Relaxed structures: Cc Cu2SiS3(010) on R-3c LaAlO3(11-20)

2 cells of Cu2SiS3(010) on 2 of LaAlO3(11-20), with [101] along [2-201]; the film is strained by +5.0% and +2.9% in the plane and −2.9% along its normal. The learned potential PET-MAD placed the film on the substrate, for up to three pairs of terminations. DFT then relaxed up to 6 Å on each side of the interface, with the rest of the substrate held and the rest of the film rigid, and the same atoms of each slab alone.

The interface (28 Al, 32 Cu, 28 La, 84 O, 48 S and 16 Si atoms), relaxed in r2SCAN+rVV10:
236
Lattice="-0.0204 7.5582 0 -10.6788 0 0 0 0 53.76" pbc="T T F"
O -9.022 0.021 7.036
O -3.682 0.021 7.036
O -9.048 3.772 7.08
O -3.709 3.772 7.08
O -5.52 5.679 7.882
O -0.18 5.679 7.882
La -8.076 1.896 8.023
O -5.452 1.883 8.049
La -2.736 1.896 8.023
O -0.112 1.883 8.049
La -8.083 5.682 8.004
La -2.744 5.682 8.004
Al -10.54 3.81 8.15
Al -5.201 3.81 8.15
Al -10.53 7.535 8.127
Al -5.19 7.535 8.127
O -6.767 3.824 9.232
O -1.428 3.824 9.232
O -6.718 7.517 9.31
O -1.378 7.517 9.31
O -9.489 3.871 9.621
O -4.15 3.871 9.621
O -9.435 7.45 9.552
O -4.096 7.45 9.552
O -8.032 1.891 10.623
O -2.693 1.891 10.623
Al -8.014 0.006 10.748
Al -2.675 0.006 10.748
Al -8.011 3.773 10.746
Al -2.672 3.773 10.746
La -5.359 1.877 10.751
La -0.02 1.877 10.751
La -5.397 5.689 10.775
La -0.058 5.689 10.775
O -7.969 5.666 10.866
O -2.629 5.666 10.866
O -6.587 3.672 11.99
O -1.248 3.672 11.99
O -9.346 0.093 12.101
O -6.683 0.099 12.095
O -4.007 0.093 12.101
O -1.344 0.099 12.095
O -9.243 3.693 12.21
O -3.903 3.693 12.21
O -5.355 5.669 13.274
O -0.015 5.669 13.274
Al -5.339 0 13.425
Al 0 0 13.425
La -8.014 1.89 13.425
La -2.675 1.89 13.425
Al -5.35 3.779 13.425
Al -0.01 3.779 13.425
La -8.024 5.669 13.425
La -2.685 5.669 13.425
O -5.345 1.89 13.575
O -0.005 1.89 13.575
O -6.76 3.885 14.687
O -1.42 3.885 14.687
O -9.289 7.452 14.687
O -3.95 7.452 14.687
O -9.43 3.885 14.838
O -4.09 3.885 14.838
O -6.619 7.452 14.838
O -1.28 7.452 14.838
O -8.014 1.89 15.949
O -2.675 1.89 15.949
Al -8.009 0 16.1
Al -2.67 0 16.1
La -5.345 1.89 16.1
La -0.005 1.89 16.1
Al -8.019 3.779 16.1
Al -2.68 3.779 16.1
La -5.355 5.669 16.1
La -0.015 5.669 16.1
O -8.024 5.669 16.25
O -2.685 5.669 16.25
O -9.419 0.106 17.362
O -4.08 0.106 17.362
O -6.609 3.673 17.362
O -1.27 3.673 17.362
O -6.75 0.106 17.512
O -1.41 0.106 17.512
O -9.279 3.673 17.512
O -3.939 3.673 17.512
O -5.355 5.669 18.624
O -0.015 5.669 18.624
Al -5.339 0 18.774
Al 0 0 18.774
La -8.014 1.89 18.774
La -2.675 1.89 18.774
Al -5.35 3.779 18.774
Al -0.01 3.779 18.774
La -8.024 5.669 18.774
La -2.685 5.669 18.774
O -5.345 1.89 18.925
O -0.005 1.89 18.925
O -9.274 7.475 20.03
O -3.908 7.473 19.974
O -9.357 3.877 20.086
O -6.698 3.864 20.111
O -4.042 3.866 20.144
O -1.352 3.861 20.121
O -6.589 7.473 20.229
O -1.258 7.474 20.223
O -7.983 1.888 21.346
La -5.381 1.908 21.448
O -2.649 1.889 21.352
La -0.042 1.898 21.447
Al -8.051 3.792 21.433
La -0.027 5.655 21.448
Al -2.708 7.547 21.436
Al -2.692 3.791 21.471
O -8.019 5.671 21.539
La -5.371 5.66 21.451
O -2.678 5.671 21.534
Al -8.027 7.548 21.471
O -4.179 0.051 22.546
O -9.461 3.716 22.618
O -9.431 0.058 22.69
O -4.033 3.728 22.764
O -6.784 3.743 22.931
O -1.414 3.741 22.924
O -6.811 0.039 23.001
O -1.496 0.039 23.002
Al -5.261 0.02 24.026
Al -10.595 3.764 24.041
O -5.434 5.641 24.025
O -0.089 5.694 24.017
Al -10.608 0.013 24.053
O -5.428 1.915 24.112
O -0.093 1.867 24.124
Al -5.265 3.765 24.065
La -8.088 1.934 24.177
La -2.741 1.86 24.192
La -8.089 5.628 24.166
La -2.754 5.703 24.16
O -9.187 3.804 25.137
O -3.851 7.543 25.095
O -3.984 3.8 25.432
O -9.314 7.536 25.4
Si -8.587 0.003 26.929
S -7.262 1.697 26.887
S -1.944 2.094 26.921
Si -3.267 3.799 26.948
S -1.912 5.474 26.879
S -7.257 5.877 26.903
Cu -8.332 3.785 27.007
Cu -3.016 7.543 26.994
S -9.953 0.006 28.518
S -4.627 3.796 28.541
S -4.475 0.033 28.724
Cu -5.84 1.871 28.699
Cu -0.484 1.954 28.698
S -9.822 3.81 28.726
Cu -0.51 5.645 28.701
Cu -5.841 5.739 28.71
Cu -8.602 0.044 30.38
Si -8.589 3.647 30.434
Cu -3.261 3.817 30.39
Si -3.26 7.426 30.433
S -1.987 1.804 30.49
S -7.312 1.959 30.456
S -7.342 5.586 30.493
S -1.982 5.74 30.455
S -9.963 0.109 32.236
Si -0.594 1.775 32.235
Cu -5.906 1.954 32.247
S -10.007 3.692 32.165
S -4.634 3.888 32.236
Si -5.944 5.554 32.235
Cu -0.577 5.733 32.247
S -4.678 7.471 32.165
S -1.871 1.923 33.91
S -7.221 5.703 33.91
Cu -8.537 0.046 34.049
Cu -3.2 0.045 33.985
Cu -8.549 3.824 33.985
Cu -3.208 3.826 34.049
S -7.207 1.924 34.126
S -1.878 5.703 34.126
S -4.623 0.11 35.8
Si -5.933 1.778 35.802
Cu -0.566 1.955 35.785
S -9.973 3.889 35.8
Si -0.604 5.557 35.802
Cu -5.915 5.734 35.785
S -4.666 3.696 35.869
S -10.016 7.475 35.869
S -7.332 1.803 37.539
S -2.003 5.582 37.539
Cu -3.231 0.065 37.621
S -1.959 1.999 37.609
Si -3.269 3.665 37.608
Cu -8.581 3.844 37.621
S -7.309 5.778 37.609
Si -8.619 7.444 37.608
S -9.875 0.034 39.283
S -4.546 3.813 39.283
Cu -5.875 1.934 39.358
Cu -0.533 1.936 39.422
Cu -5.883 5.715 39.422
Cu -0.545 5.713 39.358
S -4.533 0.035 39.499
S -9.882 3.814 39.499
Cu -8.57 0.066 41.159
S -1.991 1.806 41.242
S -7.298 2 41.173
Si -8.608 3.667 41.175
Cu -3.241 3.845 41.159
S -7.341 5.585 41.242
S -1.969 5.779 41.173
Si -3.278 7.446 41.175
S -10.013 3.68 42.914
S -4.684 7.459 42.914
S -9.986 0.099 42.95
Si -0.612 1.77 43
S -4.657 3.878 42.95
Si -5.961 5.549 43
Cu -5.929 1.941 43.089
Cu -0.599 5.72 43.089
S -1.894 1.917 44.662
S -7.243 5.696 44.662
Cu -3.24 0.025 44.778
Cu -8.589 3.804 44.778
Cu -3.32 3.774 44.845
Cu -8.67 7.553 44.845
S -7.286 1.876 44.929
S -1.957 5.655 44.929
Si -5.497 1.897 46.01
Cu -0.078 1.872 46.005
Cu -5.427 5.651 46.005
Si -0.168 5.676 46.01
S -4.604 0.134 46.642
S -9.953 3.913 46.642
S -4.648 3.646 46.731
S -9.998 7.425 46.731

The strained slab of Cc Cu2SiS3(010) alone (32 Cu, 48 S and 16 Si atoms), relaxed in r2SCAN+rVV10:
96
Lattice="-0.0204 7.5582 0 -10.6788 0 0 0 0 33.6" pbc="T T F"
S -7.352 1.772 6.78
S -2.022 5.551 6.78
S -1.971 2.028 6.866
S -7.32 5.807 6.866
Si -8.188 0.017 7.535
Cu -2.8 0 7.466
Cu -8.149 3.779 7.466
Si -2.858 3.797 7.535
Cu -6.013 1.85 8.646
S -4.685 3.757 8.567
Cu -0.684 5.628 8.646
S -10.034 7.536 8.566
Cu -0.588 1.923 8.704
Cu -5.938 5.702 8.704
S -4.587 0.026 8.848
S -9.937 3.805 8.848
Cu -8.663 0.083 10.399
Cu -3.334 3.862 10.399
S -7.36 1.984 10.55
Si -8.667 3.653 10.524
Si -3.338 7.432 10.524
S -2.043 1.785 10.593
S -7.393 5.564 10.593
S -2.031 5.763 10.55
S -10.009 0.106 12.332
Si -0.64 1.771 12.331
Cu -5.952 1.95 12.343
S -10.053 3.688 12.261
S -4.679 3.885 12.332
Si -5.99 5.551 12.331
Cu -0.622 5.73 12.343
S -4.724 7.468 12.261
S -1.917 1.92 14.006
S -7.266 5.699 14.006
Cu -8.583 0.043 14.145
Cu -3.246 0.041 14.081
Cu -8.595 3.82 14.081
Cu -3.254 3.822 14.145
S -7.253 1.921 14.222
S -1.924 5.7 14.222
S -4.669 0.106 15.896
Si -5.979 1.774 15.898
Cu -0.612 1.952 15.881
S -10.019 3.886 15.896
Si -0.649 5.553 15.898
Cu -5.961 5.731 15.881
S -4.712 3.692 15.965
S -10.061 7.471 15.965
S -7.378 1.799 17.634
S -2.049 5.578 17.634
Cu -3.277 0.061 17.717
S -2.005 1.995 17.705
Si -3.315 3.661 17.704
Cu -8.626 3.84 17.717
S -7.354 5.774 17.705
Si -8.664 7.44 17.704
S -9.921 0.03 19.379
S -4.592 3.809 19.379
Cu -5.92 1.931 19.454
Cu -0.579 1.932 19.518
Cu -5.928 5.712 19.518
Cu -0.591 5.71 19.454
S -4.578 0.031 19.595
S -9.928 3.81 19.595
Cu -8.616 0.062 21.255
S -2.037 1.802 21.338
S -7.344 1.996 21.269
Si -8.653 3.663 21.271
Cu -3.286 3.841 21.255
S -7.387 5.582 21.338
S -2.015 5.775 21.269
Si -3.324 7.443 21.271
S -10.032 0.095 23.046
S -10.059 3.676 23.01
S -4.703 3.874 23.046
S -4.73 7.455 23.01
Si -0.658 1.766 23.096
Si -6.007 5.546 23.096
Cu -5.974 1.937 23.184
Cu -0.645 5.716 23.184
S -1.939 1.913 24.758
S -7.289 5.692 24.758
Cu -3.286 0.022 24.874
Cu -8.635 3.801 24.874
Cu -3.366 3.77 24.941
Cu -8.716 7.549 24.941
S -7.332 1.872 25.025
S -2.003 5.652 25.025
Si -5.543 1.893 26.106
Cu -0.123 1.868 26.101
Cu -5.473 5.647 26.101
Si -0.214 5.672 26.106
S -4.649 0.13 26.738
S -9.999 3.909 26.738
S -4.694 3.642 26.827
S -10.044 7.421 26.827

The interface (28 Al, 32 Cu, 28 La, 84 O, 48 S and 16 Si atoms), relaxed in r2SCAN+rVV10:
236
Lattice="-0.0204 7.5582 0 -10.6788 0 0 0 0 53.76" pbc="T T F"
O -8.99 0.021 6.957
O -3.65 0.021 6.957
O -7.043 3.759 6.958
O -1.704 3.759 6.958
La -8.014 1.893 7.942
La -2.674 1.893 7.942
La -8.025 5.67 7.898
O -5.355 5.668 7.852
La -2.686 5.67 7.898
O -0.015 5.668 7.852
O -10.682 1.89 7.985
O -5.343 1.89 7.985
Al -5.569 3.799 8.046
Al -0.229 3.799 8.046
Al -10.48 7.539 8.046
Al -5.141 7.539 8.046
O -9.275 3.832 9.111
O -3.936 3.832 9.111
O -6.774 7.505 9.106
O -1.435 7.505 9.106
O -6.558 3.844 9.536
O -1.219 3.844 9.536
O -9.491 7.489 9.534
O -4.151 7.489 9.534
O -8.014 1.889 10.544
O -2.675 1.889 10.544
Al -8.024 0.007 10.661
Al -2.685 0.007 10.661
La -5.345 1.892 10.666
La -0.006 1.892 10.666
Al -8.004 3.772 10.662
Al -2.665 3.772 10.662
La -5.355 5.67 10.68
La -0.016 5.67 10.68
O -8.023 5.67 10.767
O -2.683 5.67 10.767
O -6.634 0.082 11.954
O -1.295 0.082 11.954
O -9.393 3.697 11.957
O -4.053 3.697 11.957
O -9.291 0.105 12.064
O -3.952 0.105 12.064
O -6.736 3.671 12.063
O -1.396 3.671 12.063
O -5.355 5.669 13.189
O -0.015 5.669 13.189
Al -5.339 0 13.339
Al 0 0 13.339
La -8.014 1.89 13.339
La -2.675 1.89 13.339
Al -5.35 3.779 13.339
Al -0.01 3.779 13.339
La -8.024 5.669 13.339
La -2.685 5.669 13.339
O -5.345 1.89 13.49
O -0.005 1.89 13.49
O -6.76 3.885 14.601
O -1.42 3.885 14.601
O -9.289 7.452 14.601
O -3.95 7.452 14.601
O -9.43 3.885 14.752
O -4.09 3.885 14.752
O -6.619 7.452 14.752
O -1.28 7.452 14.752
O -8.014 1.89 15.863
O -2.675 1.89 15.863
Al -8.009 0 16.014
Al -2.67 0 16.014
La -5.345 1.89 16.014
La -0.005 1.89 16.014
Al -8.019 3.779 16.014
Al -2.68 3.779 16.014
La -5.355 5.669 16.014
La -0.015 5.669 16.014
O -8.024 5.669 16.164
O -2.685 5.669 16.164
O -9.419 0.106 17.276
O -4.08 0.106 17.276
O -6.609 3.673 17.276
O -1.27 3.673 17.276
O -6.75 0.106 17.427
O -1.41 0.106 17.427
O -9.279 3.673 17.427
O -3.939 3.673 17.427
O -5.355 5.669 18.538
O -0.015 5.669 18.538
Al -5.339 0 18.689
Al 0 0 18.689
La -8.014 1.89 18.689
La -2.675 1.89 18.689
Al -5.35 3.779 18.689
Al -0.01 3.779 18.689
La -8.024 5.669 18.689
La -2.685 5.669 18.689
O -5.345 1.89 18.839
O -0.005 1.89 18.839
O -3.978 3.894 19.946
O -1.333 3.866 20.029
O -1.378 7.446 19.983
O -6.722 7.47 20.007
O -9.368 3.866 20.079
O -6.671 3.85 20.069
O -9.386 7.482 20.069
O -4.06 7.473 20.074
O -2.679 1.879 21.203
O -8.032 1.897 21.308
La -5.296 1.87 21.341
Al -2.705 3.788 21.35
La -5.298 5.658 21.345
La -0.04 1.91 21.367
Al -8.036 3.791 21.399
La -0.063 5.674 21.372
Al -8.015 7.545 21.352
Al -2.655 7.548 21.399
O -8.029 5.663 21.458
O -2.686 5.675 21.463
O -4.193 3.705 22.406
O -1.162 0.074 22.499
O -6.645 0.047 22.625
O -9.325 3.747 22.835
O -1.425 3.707 22.756
O -9.198 0.022 22.927
O -3.884 0.064 22.914
O -6.787 3.751 22.922
Al -5.421 0.015 23.931
Al -5.176 3.76 23.896
O -10.588 5.661 23.936
O -5.375 5.683 23.92
Al -0.128 0.019 23.963
O -10.539 1.895 24.045
La -7.988 1.861 24.006
O -5.389 1.881 24.038
Al -0.1 3.763 23.995
La -7.993 5.691 23.973
La -2.653 1.923 24.34
La -2.651 5.637 24.305
O -3.806 3.802 24.954
O -1.489 7.54 25.11
O -6.658 7.517 25.307
O -1.092 3.804 25.506
S -8.469 5.768 26.835
S -8.448 1.695 26.869
Si -7.162 7.511 26.893
Si -1.754 3.779 27.041
Cu -1.738 0.008 27.186
S -2.915 1.979 27.156
S -2.921 5.573 27.186
Cu -7.583 3.745 27.275
S -5.765 7.519 28.459
S -0.34 3.756 28.624
Cu -9.745 1.879 28.773
Cu -4.5 1.876 28.793
S -5.856 3.711 28.787
Cu -9.728 5.605 28.755
Cu -4.54 5.568 28.771
S -0.317 7.512 28.88
Cu -6.973 7.464 30.428
Si -1.66 0.098 30.505
S -2.967 1.766 30.541
Cu -1.698 3.702 30.478
Si -7.039 3.879 30.539
S -8.299 5.573 30.542
S -8.262 1.951 30.58
S -2.975 5.725 30.573
S -0.264 0.058 32.25
Cu -4.365 1.796 32.332
Si -9.677 1.975 32.32
S -0.308 3.641 32.321
S -5.613 3.837 32.25
Cu -9.715 5.575 32.332
Si -4.347 5.754 32.32
S -5.657 7.42 32.321
S -8.4 1.826 33.995
S -3.07 5.606 33.995
Cu -7.071 3.705 34.07
Cu -1.734 3.703 34.134
Cu -7.083 7.483 34.134
Cu -1.742 7.484 34.07
S -3.063 1.826 34.211
S -8.413 5.605 34.211
Cu -9.705 1.795 35.87
Si -4.338 1.972 35.887
S -5.647 3.64 35.885
Cu -4.376 5.574 35.87
Si -9.688 5.752 35.887
S -0.318 7.419 35.885
S -5.605 0.054 35.954
S -0.276 3.833 35.954
S -2.938 1.947 37.623
S -8.288 5.726 37.623
Si -7.002 0.085 37.693
S -8.312 1.751 37.694
Cu -7.04 3.685 37.706
Si -1.673 3.864 37.693
S -2.982 5.53 37.694
Cu -1.71 7.465 37.706
Cu -4.396 1.816 39.443
S -0.396 3.716 39.368
Cu -9.746 5.595 39.443
S -5.745 7.495 39.368
Cu -9.738 1.814 39.507
Cu -4.409 5.593 39.507
S -5.738 3.715 39.584
S -0.409 7.495 39.584
Cu -1.701 3.684 41.243
Cu -7.051 7.463 41.243
Si -1.663 0.083 41.26
S -2.973 1.75 41.258
S -8.28 1.944 41.327
Si -7.013 3.862 41.26
S -8.322 5.529 41.258
S -2.95 5.723 41.327
S -0.258 0.07 42.999
S -0.285 3.651 43.035
S -5.607 3.849 42.999
S -5.634 7.43 43.035
Si -9.659 1.98 43.085
Si -4.33 5.759 43.085
Cu -4.342 1.809 43.173
Cu -9.692 5.588 43.173
S -8.377 1.833 44.746
S -3.048 5.612 44.746
Cu -7.031 3.725 44.863
Cu -1.621 3.755 44.93
Cu -6.971 7.534 44.93
Cu -1.702 7.504 44.863
S -2.984 1.874 45.014
S -8.334 5.653 45.014
Cu -10.193 1.878 46.09
Si -4.774 1.853 46.095
Si -10.123 5.633 46.095
Cu -4.864 5.657 46.09
S -5.667 3.616 46.727
S -0.338 7.395 46.727
S -5.622 0.104 46.816
S -0.293 3.884 46.816

The interface (28 Al, 32 Cu, 28 La, 84 O, 48 S and 16 Si atoms), relaxed in r2SCAN+rVV10:
236
Lattice="-0.0204 7.5582 0 -10.6788 0 0 0 0 53.76" pbc="T T F"
O -7.018 0.018 6.902
O -1.679 0.018 6.902
O -9.016 3.761 6.899
O -3.677 3.761 6.899
O -10.692 5.671 7.806
La -8.026 5.672 7.825
O -5.353 5.671 7.806
La -2.687 5.672 7.825
La -8.016 1.891 7.867
O -5.345 1.888 7.93
La -2.677 1.891 7.867
O -0.005 1.888 7.93
Al -10.479 3.797 7.992
Al -5.139 3.797 7.992
Al -5.572 7.542 7.993
Al -0.233 7.542 7.993
O -6.788 3.825 9.002
O -1.448 3.825 9.002
O -9.264 7.513 9.011
O -3.925 7.513 9.011
O -9.502 3.83 9.502
O -4.162 3.83 9.502
O -6.55 7.504 9.502
O -1.21 7.504 9.502
O -8.012 1.89 10.486
O -2.673 1.89 10.486
Al -8.012 0.007 10.59
Al -2.673 0.007 10.59
La -5.344 1.89 10.593
La -0.005 1.89 10.593
Al -8.017 3.771 10.588
Al -2.678 3.771 10.588
La -5.354 5.671 10.613
La -0.015 5.671 10.613
O -8.025 5.668 10.681
O -2.686 5.668 10.681
O -9.459 0.08 11.806
O -4.12 0.08 11.806
O -6.569 3.7 11.804
O -1.229 3.7 11.804
O -6.806 0.086 12.071
O -1.466 0.086 12.071
O -9.224 3.691 12.072
O -3.884 3.691 12.072
O -5.355 5.669 13.116
O -0.015 5.669 13.116
Al -5.339 0 13.267
Al 0 0 13.267
La -8.014 1.89 13.267
La -2.675 1.89 13.267
Al -5.35 3.779 13.267
Al -0.01 3.779 13.267
La -8.024 5.669 13.267
La -2.685 5.669 13.267
O -5.345 1.89 13.417
O -0.005 1.89 13.417
O -6.76 3.885 14.529
O -1.42 3.885 14.529
O -9.289 7.452 14.529
O -3.95 7.452 14.529
O -9.43 3.885 14.679
O -4.09 3.885 14.679
O -6.619 7.452 14.679
O -1.28 7.452 14.679
O -8.014 1.89 15.791
O -2.675 1.89 15.791
Al -8.009 0 15.942
Al -2.67 0 15.942
La -5.345 1.89 15.942
La -0.005 1.89 15.942
Al -8.019 3.779 15.942
Al -2.68 3.779 15.942
La -5.355 5.669 15.942
La -0.015 5.669 15.942
O -8.024 5.669 16.092
O -2.685 5.669 16.092
O -9.419 0.106 17.204
O -4.08 0.106 17.204
O -6.609 3.673 17.204
O -1.27 3.673 17.204
O -6.75 0.106 17.354
O -1.41 0.106 17.354
O -9.279 3.673 17.354
O -3.939 3.673 17.354
O -5.355 5.669 18.466
O -0.015 5.669 18.466
Al -5.339 0 18.616
Al 0 0 18.616
La -8.014 1.89 18.616
La -2.675 1.89 18.616
Al -5.35 3.779 18.616
Al -0.01 3.779 18.616
La -8.024 5.669 18.616
La -2.685 5.669 18.616
O -5.345 1.89 18.767
O -0.005 1.89 18.767
O -1.471 3.866 19.822
O -9.211 7.474 19.787
O -3.879 7.471 19.79
O -6.796 3.864 19.859
O -9.471 3.853 20.106
O -4.133 3.855 20.103
O -6.568 7.484 20.101
O -1.23 7.482 20.095
O -8.011 1.896 21.225
O -2.676 1.893 21.206
La -5.355 1.901 21.276
La -0.029 1.895 21.27
Al -8.018 3.792 21.33
Al -2.671 3.79 21.315
La -5.359 5.669 21.293
La -0.033 5.666 21.289
Al -8.044 7.548 21.288
Al -2.707 7.55 21.298
O -8.028 5.667 21.409
O -2.691 5.669 21.404
O -9.537 0.05 22.323
O -4.216 0.052 22.315
O -1.188 3.735 22.408
O -6.59 3.735 22.52
O -6.835 0.034 22.909
O -1.492 0.041 22.896
O -3.856 3.736 22.926
O -9.206 3.746 22.963
Al -10.508 0.014 23.832
Al -5.157 0.017 23.843
Al -5.434 3.763 23.879
Al -0.167 3.762 23.886
O -5.36 5.673 23.891
O -0.024 5.685 23.899
O -5.357 1.885 23.999
O -0.012 1.873 24
La -8.019 1.85 24.09
La -8.023 5.705 24.069
La -2.664 5.692 24.099
La -2.655 1.863 24.153
O -9.068 7.54 24.869
O -3.739 7.542 24.884
O -1.518 3.794 25.069
O -6.525 3.818 25.343
Si -6.964 3.791 26.94
S -8.181 2.037 26.999
S -8.207 5.531 27.021
Cu -1.405 3.779 27.075
S -2.639 1.792 27.224
S -2.64 5.76 27.168
Cu -7.291 0.007 27.472
Si -1.861 7.543 27.857
S -5.51 3.795 28.504
S -10.626 0.021 28.731
Cu -4.3 1.891 28.798
Cu -4.257 5.662 28.799
Cu -9.454 1.946 28.887
S -0.124 3.771 28.918
Cu -9.49 5.623 28.9
S -5.563 7.538 28.895
Cu -1.449 7.461 30.441
Cu -6.698 3.738 30.474
Si -6.774 0.145 30.606
Si -1.432 3.918 30.583
S -2.76 5.575 30.616
S -8.022 1.845 30.657
S -2.729 2.018 30.652
S -8.02 5.767 30.688
S -5.372 0.103 32.329
S -0.043 3.882 32.329
Cu -9.474 1.841 32.411
Si -4.106 2.02 32.399
S -5.417 3.686 32.4
Cu -4.145 5.62 32.411
Si -9.456 5.799 32.399
S -0.087 7.465 32.4
S -2.83 1.871 34.074
Cu -1.501 3.75 34.149
S -8.179 5.651 34.074
Cu -6.851 7.529 34.149
Cu -6.843 3.748 34.213
Cu -1.513 7.528 34.213
S -8.172 1.871 34.29
S -2.843 5.65 34.29
Cu -4.135 1.84 35.949
Cu -9.485 5.619 35.949
S -0.035 0.099 36.033
Si -9.447 2.017 35.966
S -0.077 3.685 35.964
S -5.384 3.878 36.033
Si -4.118 5.796 35.966
S -5.427 7.464 35.964
S -8.047 1.992 37.703
S -2.718 5.771 37.703
Si -1.432 0.13 37.772
S -2.742 1.796 37.773
Cu -1.47 3.73 37.785
Si -6.781 3.909 37.772
S -8.091 5.575 37.773
Cu -6.819 7.51 37.785
S -5.505 3.761 39.447
S -0.175 7.54 39.447
Cu -9.505 1.861 39.522
Cu -4.176 5.64 39.522
Cu -4.168 1.859 39.586
Cu -9.517 5.638 39.586
S -0.168 3.76 39.663
S -5.518 7.54 39.663
Si -6.772 0.128 41.339
S -8.082 1.795 41.337
Cu -6.81 3.729 41.323
Si -1.443 3.907 41.339
S -2.752 5.574 41.337
Cu -1.481 7.508 41.323
S -2.71 1.989 41.406
S -8.059 5.768 41.406
S -5.367 0.115 43.078
S -5.394 3.696 43.114
S -0.037 3.894 43.078
S -0.064 7.475 43.114
Si -4.089 2.025 43.164
Si -9.439 5.804 43.164
Cu -9.451 1.854 43.252
Cu -4.122 5.633 43.252
S -2.807 1.878 44.826
S -8.157 5.657 44.826
Cu -1.461 3.77 44.942
Cu -6.811 7.549 44.942
Cu -1.38 0.021 45.009
Cu -6.73 3.8 45.009
S -8.093 1.919 45.093
S -2.764 5.698 45.093
Si -9.882 1.898 46.174
Cu -4.623 1.923 46.169
Cu -9.973 5.702 46.169
Si -4.553 5.678 46.174
S -0.097 3.661 46.806
S -5.447 7.44 46.806
S -0.052 0.149 46.895
S -5.402 3.929 46.895
